Relaxed surfaces of LaSi2 (I41/amd)

Miller indices refer to the conventional cell with roughly a = 4.3 Å, c = 13.8 Å. A slab's termination, or an adsorbate's site, needn't be the most stable one. Unless it was free, the lattice is the bulk crystal's, which may come from another functional.

A (112) slab (8 La and 16 Si atoms), relaxed in r2SCAN:
24
Lattice="6.1955 0 0 0 7.5028 0 0 0 25.067" pbc="T T F"
Si 3.839 0.1 7.842
Si 5.454 3.852 7.842
La 0.787 1.163 8.386
La 2.311 4.915 8.386
Si 3.833 2.27 8.665
Si 5.46 6.022 8.665
Si 2.4 2.639 10.621
Si 0.698 6.39 10.621
La 5.404 3.694 11.145
La 3.889 7.446 11.145
Si 0.793 1.028 11.567
Si 2.304 4.78 11.567
Si 5.402 1.359 13.5
Si 3.891 5.11 13.5
La 2.306 2.444 13.922
La 0.792 6.195 13.922
Si 5.498 3.5 14.446
Si 3.796 7.251 14.446
Si 2.363 0.116 16.401
Si 0.735 3.868 16.401
La 5.408 1.223 16.681
La 3.885 4.975 16.681
Si 2.357 2.287 17.225
Si 0.741 6.038 17.225

A (112) slab with H added as an adsorbate (1 H, 8 La and 16 Si atoms), relaxed in r2SCAN with the first 12 atoms held:
25
Lattice="6.1955 0 0 0 7.5028 0 0 0 25.067" pbc="T T F"
Si 3.839 0.1 6.592
Si 5.454 3.852 6.592
La 0.787 1.163 7.136
La 2.311 4.915 7.136
Si 3.833 2.27 7.415
Si 5.46 6.022 7.415
Si 2.4 2.639 9.371
Si 0.698 6.39 9.371
La 5.404 3.694 9.895
La 3.889 7.446 9.895
Si 0.793 1.028 10.317
Si 2.304 4.78 10.317
Si 5.429 1.358 12.224
Si 3.89 5.114 12.235
La 2.314 2.449 12.646
La 0.78 6.18 12.67
Si 5.479 3.487 13.198
Si 3.819 7.257 13.174
Si 2.397 0.063 15.08
Si 0.798 3.916 15.063
La 5.463 1.222 15.401
La 3.913 4.971 15.419
Si 2.392 2.266 16.005
Si 0.779 6.037 16.012
H 1.438 1.817 17.115

A (112) slab with H added as an adsorbate (1 H, 8 La and 16 Si atoms), relaxed in r2SCAN with the first 12 atoms held:
25
Lattice="6.1955 0 0 0 7.5028 0 0 0 25.067" pbc="T T F"
Si 3.839 0.1 6.592
Si 5.454 3.852 6.592
La 0.787 1.163 7.136
La 2.311 4.915 7.136
Si 3.833 2.27 7.415
Si 5.46 6.022 7.415
Si 2.4 2.639 9.371
Si 0.698 6.39 9.371
La 5.404 3.694 9.895
La 3.889 7.446 9.895
Si 0.793 1.028 10.317
Si 2.304 4.78 10.317
Si 5.42 1.37 12.221
Si 3.881 5.103 12.233
La 2.317 2.452 12.66
La 0.79 6.198 12.667
Si 5.488 3.502 13.179
Si 3.811 7.251 13.176
Si 2.245 0.182 15.061
Si 0.704 3.895 15.125
La 5.39 1.228 15.434
La 3.862 5.025 15.417
Si 2.305 2.364 15.982
Si 0.709 6.049 15.999
H 3.485 7.306 16.084

A (112) slab with CO added as an adsorbate (1 C, 8 La, 1 O and 16 Si atoms), relaxed in r2SCAN with the first 12 atoms held:
26
Lattice="6.1955 0 0 0 7.5028 0 0 0 25.067" pbc="T T F"
Si 3.839 0.1 6.592
Si 5.454 3.852 6.592
La 0.787 1.163 7.136
La 2.311 4.915 7.136
Si 3.833 2.27 7.415
Si 5.46 6.022 7.415
Si 2.4 2.639 9.371
Si 0.698 6.39 9.371
La 5.404 3.694 9.895
La 3.889 7.446 9.895
Si 0.793 1.028 10.317
Si 2.304 4.78 10.317
Si 3.883 5.106 12.244
Si 5.415 1.345 12.252
La 2.313 2.436 12.664
La 0.797 6.197 12.66
Si 5.485 3.495 13.182
Si 3.807 7.233 13.205
Si 0.793 3.892 15.057
Si 2.382 0.097 15.151
La 5.433 1.271 15.509
La 3.928 4.939 15.503
Si 2.318 2.273 15.99
Si 0.771 6.032 15.961
C 5.256 3.021 17.482
O 5.048 3.925 18.168

A (112) slab with CO added as an adsorbate (1 C, 8 La, 1 O and 16 Si atoms), relaxed in r2SCAN with the first 12 atoms held:
26
Lattice="6.1955 0 0 0 7.5028 0 0 0 25.067" pbc="T T F"
Si 3.839 0.1 6.592
Si 5.454 3.852 6.592
La 0.787 1.163 7.136
La 2.311 4.915 7.136
Si 3.833 2.27 7.415
Si 5.46 6.022 7.415
Si 2.4 2.639 9.371
Si 0.698 6.39 9.371
La 5.404 3.694 9.895
La 3.889 7.446 9.895
Si 0.793 1.028 10.317
Si 2.304 4.78 10.317
Si 5.414 1.352 12.248
Si 3.878 5.088 12.249
La 2.308 2.44 12.669
La 0.786 6.182 12.656
Si 5.496 3.486 13.207
Si 3.811 7.233 13.18
Si 2.32 0.124 15.064
Si 0.728 3.834 15.162
La 5.369 1.156 15.544
La 3.874 4.992 15.483
Si 2.35 2.264 15.98
Si 0.787 6.014 15.958
C 4.357 7.151 17.471
O 3.904 6.291 18.101
